Relaxed structures from a DFT study of interstitial Ni inside the layer in free-standing monolayer 2H-WSe2

They can include metastable forms and reference structures, such as a clean host or a free molecule. Learned potentials proposed many of the starting structures, and made any amorphous part.

A slab (NiSe72W36, charge +1, net moment 1 μB), relaxed in HSE06:
109
Lattice="19.7233 0 0 -9.8616 17.0809 0 0 0 19" pbc="T T F"
Ni 9.863 15.181 7.63
Se 9.863 12.985 7.76
Se -7.959 16.279 7.76
Se 7.961 16.279 7.76
Se 0.001 1.994 7.87
Se -6.489 13.234 7.87
Se 6.491 13.234 7.87
Se 6.604 1.913 8.023
Se 9.863 1.904 8.041
Se 13.122 1.913 8.023
Se 3.346 1.963 7.961
Se 16.379 1.963 7.961
Se 8.226 4.739 8.041
Se 11.5 4.739 8.041
Se -1.655 4.779 7.981
Se 1.658 4.779 7.981
Se 4.952 4.76 8.016
Se 14.774 4.76 8.016
Se -3.286 7.59 8.007
Se 0.001 7.6 7.999
Se 3.288 7.59 8.007
Se 6.571 7.564 8.016
Se 9.863 7.557 8.023
Se 13.155 7.564 8.016
Se -4.905 10.407 7.981
Se -1.633 10.431 7.999
Se 1.636 10.431 7.999
Se 4.907 10.407 7.981
Se 8.191 10.353 7.961
Se 11.535 10.353 7.961
Se -3.249 13.277 7.981
Se 0.001 13.283 8.007
Se 3.251 13.277 7.981
Se -4.843 16.147 7.961
Se -1.618 16.139 8.016
Se 1.621 16.139 8.016
Se 4.845 16.147 7.961
W 0.001 0.06 9.433
W -8.163 14.202 9.433
W 8.166 14.202 9.433
W 3.355 0.037 9.595
W 16.371 0.037 9.595
W -1.644 2.85 9.602
W 1.646 2.85 9.602
W 0.001 5.696 9.649
W 9.863 11.309 9.595
W -6.57 11.382 9.602
W -3.282 11.383 9.649
W 3.285 11.383 9.649
W 6.572 11.382 9.602
W -4.925 14.231 9.602
W 4.927 14.231 9.602
W 6.597 0.002 9.672
W 9.863 0.001 9.696
W 13.129 0.002 9.672
W 8.224 2.848 9.705
W 11.502 2.848 9.705
W 4.946 2.862 9.672
W 14.78 2.862 9.672
W 3.293 5.695 9.669
W 6.578 5.691 9.696
W 9.863 5.686 9.705
W 13.148 5.691 9.696
W 16.432 5.695 9.669
W -1.641 8.539 9.667
W 1.644 8.539 9.667
W 4.932 8.533 9.669
W 8.212 8.518 9.672
W 11.514 8.518 9.672
W 14.794 8.533 9.669
W 0.001 11.384 9.667
W -1.637 14.235 9.669
W 1.64 14.235 9.669
Se 9.863 13.317 11.093
Se -8.246 16.113 11.093
Se 8.249 16.113 11.093
Se 0.001 1.844 11.219
Se -6.618 13.309 11.219
Se 6.62 13.309 11.219
Se 3.273 1.892 11.289
Se 6.568 1.892 11.35
Se 13.158 1.892 11.35
Se 16.453 1.892 11.289
Se -1.634 4.72 11.302
Se 1.637 4.72 11.302
Se 4.923 4.745 11.348
Se 14.803 4.745 11.348
Se -3.283 7.592 11.333
Se 0.001 7.583 11.326
Se 3.285 7.592 11.333
Se 6.569 7.596 11.348
Se 13.156 7.596 11.348
Se -1.648 10.44 11.326
Se 1.651 10.44 11.326
Se -4.945 10.455 11.302
Se 4.948 10.455 11.302
Se 8.215 10.453 11.289
Se 11.51 10.453 11.289
Se -3.31 13.288 11.302
Se 0.001 13.279 11.333
Se 3.312 13.288 11.302
Se -4.941 16.119 11.289
Se -1.645 16.121 11.348
Se 1.647 16.121 11.348
Se 4.944 16.119 11.289
Se 9.863 1.892 11.37
Se 8.216 4.745 11.37
Se 11.51 4.745 11.37
Se 9.863 7.598 11.35

A slab (NiSe72W36, charge -2), relaxed in HSE06:
109
Lattice="19.7233 0 0 -9.8616 17.0809 0 0 0 19" pbc="T T F"
Se 9.861 13.091 7.727
Se -6.428 13.181 7.748
Se 6.427 13.181 7.749
Se -8.082 16.265 7.725
Se 8.082 16.264 7.726
Se 0 2.091 7.766
Se 3.316 1.949 7.895
Se 6.585 1.898 7.934
Se 13.139 1.898 7.934
Se 16.407 1.949 7.895
Se -1.66 4.796 7.931
Se 1.66 4.796 7.931
Se 4.942 4.761 7.941
Se 14.781 4.761 7.941
Se -3.282 7.596 7.938
Se 0 7.605 7.94
Se 3.282 7.596 7.938
Se 6.567 7.575 7.941
Se 9.862 7.575 7.948
Se 13.156 7.575 7.941
Se -4.892 10.399 7.92
Se -1.629 10.426 7.934
Se 1.63 10.426 7.934
Se 4.892 10.399 7.92
Se 8.19 10.39 7.906
Se 11.534 10.39 7.905
Se -3.246 13.267 7.924
Se 0 13.268 7.928
Se 3.245 13.267 7.923
Se -4.88 16.123 7.89
Se -1.628 16.123 7.936
Se 1.628 16.123 7.936
Se 4.88 16.123 7.89
Se 9.862 1.898 7.954
Se 8.221 4.741 7.955
Se 11.503 4.741 7.955
Ni 9.862 15.178 8.494
W 0 0.275 9.415
W -7.95 14.127 9.435
W 7.95 14.127 9.434
W 3.323 0.026 9.518
W 16.4 0.026 9.518
W 9.862 11.334 9.529
W -6.536 11.39 9.546
W 6.536 11.39 9.546
W -4.944 14.18 9.543
W 4.943 14.18 9.543
W 8.211 2.842 9.611
W 11.513 2.842 9.611
W -1.623 2.873 9.552
W 1.624 2.873 9.552
W 4.943 2.858 9.588
W 14.78 2.858 9.587
W 0 5.715 9.594
W 3.301 5.714 9.603
W 6.577 5.692 9.613
W 9.862 5.688 9.616
W 13.146 5.692 9.613
W 16.422 5.714 9.602
W -4.922 8.526 9.601
W -1.643 8.541 9.606
W 1.643 8.541 9.606
W 4.922 8.526 9.601
W 8.206 8.529 9.595
W 11.518 8.529 9.595
W -3.267 11.371 9.587
W 0 11.382 9.602
W 3.267 11.371 9.588
W -1.621 14.22 9.594
W 1.621 14.22 9.594
W -3.276 17.071 9.583
W 0 17.073 9.604
W 3.276 17.071 9.583
Se 9.862 13.366 10.994
Se -8.259 16.127 11.028
Se 8.259 16.127 11.028
Se 3.274 1.883 11.21
Se 16.449 1.883 11.21
Se -1.649 4.745 11.239
Se 1.649 4.745 11.239
Se -4.928 10.438 11.239
Se 4.928 10.438 11.239
Se 8.218 10.464 11.214
Se 11.505 10.464 11.214
Se -3.292 13.285 11.228
Se 3.292 13.285 11.229
Se -4.951 16.113 11.208
Se 4.951 16.114 11.207
Se 6.561 1.879 11.256
Se 9.862 1.89 11.266
Se 13.163 1.879 11.256
Se 0 1.953 11.257
Se 4.929 4.739 11.265
Se 8.217 4.738 11.275
Se 11.507 4.738 11.275
Se 14.794 4.739 11.265
Se -3.285 7.595 11.272
Se 0 7.592 11.267
Se 3.285 7.595 11.272
Se 6.572 7.594 11.27
Se 9.862 7.601 11.261
Se 13.151 7.594 11.27
Se -1.642 10.438 11.265
Se 1.642 10.438 11.265
Se -6.536 13.246 11.268
Se 6.536 13.246 11.267
Se 0 13.275 11.268
Se -1.649 16.12 11.255
Se 1.65 16.12 11.255

A slab (NiSe72W36, charge +2), relaxed in rev-vdW-DF2:
109
Lattice="19.8263 0 0 -9.9132 17.1701 0 0 0 19" pbc="T T F"
Se 9.915 13.133 7.685
Se -8.071 16.326 7.685
Se 8.072 16.327 7.685
Se 0 2.081 7.775
Se -6.458 13.267 7.774
Se 6.459 13.267 7.773
Se 6.63 1.919 7.931
Se 9.914 1.907 7.945
Se 13.198 1.919 7.931
Se 3.332 1.967 7.886
Se 16.495 1.967 7.886
Se -1.669 4.825 7.913
Se 1.67 4.825 7.913
Se 4.968 4.782 7.93
Se 8.262 4.768 7.945
Se 11.566 4.768 7.945
Se 14.858 4.782 7.93
Se -3.295 7.636 7.931
Se 0 7.643 7.93
Se 3.295 7.636 7.931
Se 6.603 7.613 7.93
Se 9.913 7.606 7.931
Se 13.224 7.613 7.93
Se -4.916 10.448 7.913
Se 4.917 10.448 7.913
Se 8.223 10.436 7.885
Se 11.604 10.437 7.886
Se -1.641 10.486 7.93
Se 1.642 10.485 7.93
Se -3.246 13.34 7.913
Se 0 13.342 7.93
Se 3.247 13.341 7.913
Se -4.89 16.21 7.885
Se -1.634 16.219 7.93
Se 1.635 16.219 7.93
Se 4.89 16.21 7.885
Ni 9.913 15.261 8.48
W 0.001 0.226 9.42
W -8.064 14.193 9.419
W 8.064 14.194 9.419
W 3.361 0.03 9.53
W 16.466 0.03 9.529
W 9.913 11.381 9.529
W 6.622 0 9.604
W 13.205 0.001 9.604
W -1.636 2.894 9.562
W 1.637 2.894 9.562
W 4.964 2.871 9.604
W 8.268 2.865 9.629
W 11.559 2.864 9.629
W 14.863 2.871 9.605
W 0 5.735 9.606
W 3.318 5.738 9.616
W 6.606 5.724 9.627
W 9.913 5.715 9.629
W 13.221 5.724 9.627
W 16.508 5.738 9.616
W -1.646 8.588 9.622
W 1.646 8.588 9.622
W 4.95 8.564 9.616
W 8.256 8.572 9.605
W 11.571 8.572 9.605
W 14.877 8.564 9.616
W -6.572 11.443 9.562
W -3.293 11.439 9.606
W 0.001 11.439 9.622
W 3.294 11.439 9.606
W 6.573 11.443 9.561
W -4.935 14.278 9.561
W -1.631 14.312 9.616
W 1.632 14.311 9.615
W 4.937 14.278 9.561
W 0 17.166 9.627
Se 9.913 13.385 11.056
Se -8.288 16.198 11.056
Se 8.288 16.199 11.056
Se 3.286 1.896 11.247
Se 16.542 1.895 11.248
Se 8.261 10.514 11.248
Se 11.566 10.514 11.247
Se -4.975 16.204 11.248
Se 4.975 16.204 11.248
Se 0 1.94 11.271
Se 6.604 1.904 11.298
Se 9.913 1.903 11.315
Se 13.224 1.904 11.298
Se -1.657 4.771 11.28
Se 1.658 4.771 11.28
Se 4.954 4.762 11.306
Se 8.258 4.77 11.315
Se 11.569 4.77 11.315
Se 14.872 4.763 11.306
Se -3.299 7.634 11.309
Se 0 7.626 11.307
Se 3.299 7.633 11.309
Se 6.613 7.635 11.306
Se 9.913 7.636 11.298
Se 13.214 7.635 11.306
Se -4.957 10.487 11.28
Se -1.655 10.494 11.306
Se 1.656 10.494 11.306
Se 4.958 10.487 11.279
Se -6.58 13.337 11.271
Se 0 13.347 11.309
Se 6.581 13.337 11.27
Se -3.3 13.357 11.279
Se 3.301 13.357 11.279
Se -1.658 16.216 11.306
Se 1.659 16.216 11.306

A slab (NiSe72W36), relaxed in rev-vdW-DF2:
109
Lattice="19.8263 0 0 -9.9132 17.1701 0 0 0 19" pbc="T T F"
Se 9.912 13.133 7.686
Se -8.071 16.325 7.686
Se 8.071 16.324 7.687
Se 0 2.08 7.784
Se -6.458 13.266 7.784
Se 6.458 13.266 7.784
Se 6.627 1.916 7.936
Se 9.913 1.91 7.949
Se 13.199 1.916 7.936
Se 3.337 1.965 7.89
Se 16.489 1.965 7.89
Se -1.666 4.822 7.916
Se 1.666 4.822 7.916
Se 4.969 4.785 7.934
Se 8.265 4.765 7.949
Se 11.562 4.766 7.949
Se 14.858 4.785 7.934
Se -3.298 7.633 7.935
Se 0 7.645 7.934
Se 3.298 7.633 7.935
Se 6.6 7.61 7.934
Se 9.913 7.608 7.936
Se 13.227 7.61 7.934
Se 8.226 10.433 7.889
Se 11.601 10.433 7.889
Se -4.917 10.452 7.916
Se -1.639 10.483 7.934
Se 1.639 10.483 7.934
Se 4.917 10.452 7.916
Se -3.25 13.338 7.916
Se 0 13.345 7.935
Se 3.25 13.338 7.916
Se -4.889 16.213 7.889
Se -1.631 16.216 7.934
Se 1.631 16.216 7.934
Se 4.889 16.213 7.89
Ni 9.914 15.26 8.482
W 0 0.221 9.423
W -8.068 14.195 9.423
W 8.068 14.195 9.423
W 3.356 0.028 9.53
W 16.471 0.028 9.531
W 9.913 11.385 9.53
W 9.913 0 9.628
W -1.643 2.891 9.562
W 1.643 2.891 9.562
W 4.964 2.876 9.606
W 8.264 2.862 9.63
W 11.562 2.862 9.63
W 14.862 2.876 9.606
W 0 5.739 9.607
W 3.313 5.734 9.617
W 6.611 5.72 9.628
W 9.913 5.718 9.63
W 13.216 5.72 9.628
W 16.513 5.734 9.617
W -1.649 8.585 9.623
W 1.649 8.585 9.623
W 4.95 8.569 9.617
W 8.25 8.569 9.605
W 11.576 8.569 9.605
W 14.876 8.569 9.617
W -6.577 11.437 9.562
W -3.289 11.436 9.607
W 0 11.442 9.623
W 3.289 11.436 9.607
W 6.577 11.437 9.562
W -4.934 14.283 9.562
W -1.637 14.308 9.617
W 1.637 14.308 9.617
W 4.934 14.283 9.562
W -3.286 17.166 9.606
W 3.287 17.166 9.606
Se 9.913 13.385 11.058
Se -8.289 16.198 11.059
Se 8.289 16.198 11.058
Se 3.29 1.894 11.246
Se 16.537 1.894 11.246
Se 8.264 10.51 11.245
Se 11.562 10.51 11.245
Se -4.974 16.208 11.246
Se 4.974 16.208 11.246
Se 0 1.94 11.267
Se 6.6 1.901 11.296
Se 9.913 1.906 11.314
Se 13.226 1.901 11.296
Se -1.654 4.767 11.278
Se 1.654 4.767 11.278
Se 4.954 4.766 11.304
Se 8.261 4.768 11.314
Se 11.565 4.768 11.314
Se 14.872 4.766 11.304
Se -3.302 7.631 11.306
Se 0 7.628 11.305
Se 3.302 7.631 11.306
Se 6.609 7.632 11.304
Se 9.913 7.639 11.296
Se 13.217 7.632 11.304
Se -4.958 10.49 11.278
Se -1.653 10.491 11.305
Se 1.653 10.491 11.305
Se 4.958 10.49 11.278
Se -6.579 13.335 11.267
Se 0 13.35 11.306
Se 6.579 13.335 11.267
Se -3.304 13.354 11.278
Se 3.304 13.354 11.278
Se -1.655 16.213 11.304
Se 1.655 16.213 11.304

A slab (NiSe72W36, charge -1, net moment 1 μB), relaxed in rev-vdW-DF2:
109
Lattice="19.8263 0 0 -9.9132 17.1701 0 0 0 19" pbc="T T F"
Se 9.913 13.147 7.699
Se -8.093 16.334 7.694
Se 8.095 16.336 7.694
Se 0 2.086 7.77
Se -6.461 13.263 7.763
Se 6.461 13.263 7.763
Se 6.622 1.914 7.927
Se 9.913 1.912 7.945
Se 13.205 1.914 7.927
Se 3.334 1.964 7.887
Se 16.493 1.964 7.887
Se -1.667 4.821 7.919
Se 1.668 4.821 7.919
Se 4.968 4.786 7.931
Se 8.264 4.768 7.945
Se 11.563 4.768 7.945
Se 14.859 4.787 7.931
Se -3.298 7.636 7.929
Se 0 7.646 7.931
Se 3.298 7.636 7.929
Se 6.6 7.614 7.93
Se 9.913 7.614 7.933
Se 13.227 7.614 7.93
Se 8.228 10.441 7.892
Se 11.599 10.441 7.892
Se -4.917 10.455 7.912
Se -1.638 10.484 7.927
Se 1.639 10.484 7.927
Se 4.918 10.455 7.911
Se -3.256 13.339 7.912
Se 0 13.343 7.923
Se 3.256 13.339 7.912
Se -4.898 16.213 7.884
Se -1.634 16.214 7.929
Se 1.635 16.214 7.929
Se 4.899 16.213 7.884
Ni 9.914 15.26 8.503
W 0.001 0.249 9.429
W -8.035 14.199 9.434
W 8.036 14.198 9.434
W 3.349 0.028 9.529
W 16.478 0.029 9.53
W 9.913 11.392 9.534
W 9.914 -0.002 9.619
W -1.637 2.888 9.563
W 1.637 2.888 9.563
W 4.967 2.875 9.6
W 8.257 2.861 9.623
W 11.57 2.861 9.623
W 14.86 2.875 9.6
W -3.315 5.741 9.613
W 0 5.742 9.605
W 3.316 5.741 9.613
W 6.611 5.723 9.623
W 9.913 5.721 9.625
W 13.216 5.723 9.623
W -4.947 8.572 9.612
W -1.652 8.587 9.617
W 1.652 8.587 9.617
W 4.948 8.572 9.612
W 8.25 8.572 9.603
W 11.576 8.572 9.603
W -6.573 11.446 9.559
W -3.287 11.436 9.6
W 0 11.445 9.615
W 3.288 11.436 9.6
W 6.573 11.446 9.559
W -4.948 14.274 9.556
W -1.633 14.302 9.608
W 1.633 14.302 9.608
W 4.949 14.274 9.556
W -3.291 17.167 9.598
W 3.292 17.167 9.598
Se 9.913 13.407 11.048
Se -8.292 16.206 11.064
Se 8.294 16.205 11.062
Se 3.291 1.896 11.243
Se 16.536 1.896 11.243
Se 8.262 10.515 11.243
Se 11.565 10.515 11.243
Se -4.975 16.206 11.241
Se 4.976 16.206 11.241
Se 6.598 1.897 11.29
Se 9.913 1.906 11.301
Se 13.229 1.897 11.29
Se 0 1.953 11.282
Se -1.656 4.77 11.273
Se 1.657 4.77 11.272
Se 4.955 4.767 11.298
Se 8.261 4.767 11.306
Se 11.566 4.768 11.306
Se 14.872 4.767 11.298
Se -3.302 7.635 11.303
Se 0 7.632 11.298
Se 3.302 7.634 11.303
Se 6.607 7.635 11.3
Se 9.913 7.641 11.292
Se 13.219 7.635 11.3
Se -4.955 10.492 11.272
Se -1.652 10.494 11.297
Se 1.652 10.494 11.297
Se 4.956 10.493 11.272
Se -6.573 13.329 11.28
Se 0 13.349 11.301
Se 6.574 13.329 11.28
Se -3.305 13.356 11.268
Se 3.306 13.356 11.268
Se -1.656 16.211 11.292
Se 1.657 16.211 11.292

A slab (NiSe72W36, charge -2, net moment 2 μB), relaxed in rev-vdW-DF2:
109
Lattice="19.8263 0 0 -9.9132 17.1701 0 0 0 19" pbc="T T F"
Se 0 2.084 7.746
Se 9.913 13.16 7.7
Se -6.456 13.266 7.746
Se 6.456 13.266 7.745
Se -8.092 16.313 7.701
Se 8.092 16.313 7.7
Se 6.618 1.913 7.922
Se 9.913 1.911 7.943
Se 13.208 1.913 7.921
Se 3.33 1.958 7.884
Se 16.497 1.958 7.884
Se -1.665 4.817 7.912
Se 1.665 4.817 7.912
Se 4.964 4.785 7.927
Se 8.264 4.768 7.943
Se 11.562 4.768 7.943
Se 14.863 4.786 7.927
Se -3.296 7.636 7.919
Se 0 7.647 7.924
Se 3.296 7.636 7.919
Se 6.598 7.617 7.927
Se 9.913 7.621 7.922
Se 13.228 7.617 7.927
Se 8.23 10.445 7.884
Se 11.596 10.446 7.884
Se -4.922 10.458 7.913
Se -1.639 10.485 7.924
Se 1.638 10.485 7.924
Se 4.922 10.458 7.913
Se -3.257 13.342 7.913
Se 0 13.345 7.919
Se 3.257 13.342 7.912
Se -4.9 16.213 7.884
Se -1.635 16.214 7.927
Se 1.635 16.214 7.927
Se 4.9 16.213 7.884
Ni 9.913 15.263 8.51
W 0 0.273 9.436
W -8.025 14.172 9.436
W 8.025 14.172 9.436
W 3.347 0.024 9.53
W 16.48 0.024 9.529
W 9.913 11.398 9.529
W 6.623 0.001 9.596
W 9.913 0 9.617
W 13.204 0.001 9.596
W -1.623 2.883 9.556
W 1.623 2.883 9.556
W 4.964 2.873 9.596
W 8.253 2.857 9.619
W 11.573 2.857 9.619
W 14.862 2.874 9.596
W -3.311 5.745 9.606
W 0 5.745 9.597
W 3.311 5.745 9.606
W 6.609 5.724 9.617
W 9.913 5.733 9.619
W 13.218 5.724 9.617
W -4.941 8.568 9.607
W -1.654 8.584 9.611
W 1.654 8.584 9.611
W 4.941 8.568 9.606
W 8.255 8.573 9.596
W 11.572 8.573 9.596
W -3.286 11.436 9.597
W 0 11.448 9.611
W 3.286 11.436 9.597
W -6.576 11.462 9.556
W 6.576 11.462 9.555
W -4.954 14.273 9.556
W -1.63 14.303 9.606
W 1.63 14.303 9.606
W 4.953 14.272 9.555
Se 9.913 13.401 11.052
Se -8.301 16.193 11.053
Se 8.301 16.193 11.052
Se 3.286 1.895 11.239
Se 16.54 1.895 11.239
Se 8.262 10.515 11.239
Se 11.564 10.515 11.239
Se -4.976 16.207 11.239
Se 4.976 16.206 11.239
Se 6.593 1.899 11.289
Se 9.913 1.908 11.297
Se 13.233 1.899 11.289
Se 0 1.957 11.293
Se -1.654 4.768 11.263
Se 1.653 4.768 11.264
Se 4.95 4.768 11.29
Se 8.261 4.77 11.297
Se 11.566 4.77 11.297
Se 14.876 4.768 11.29
Se -3.3 7.634 11.3
Se 0 7.632 11.292
Se 3.3 7.634 11.3
Se 6.607 7.637 11.29
Se 9.913 7.649 11.289
Se 13.219 7.637 11.29
Se -4.959 10.493 11.264
Se -1.651 10.492 11.292
Se 1.651 10.492 11.292
Se 4.959 10.493 11.263
Se -6.566 13.33 11.293
Se 0 13.349 11.3
Se 6.566 13.33 11.293
Se -3.305 13.357 11.263
Se 3.305 13.357 11.263
Se -1.657 16.211 11.29
Se 1.657 16.211 11.29
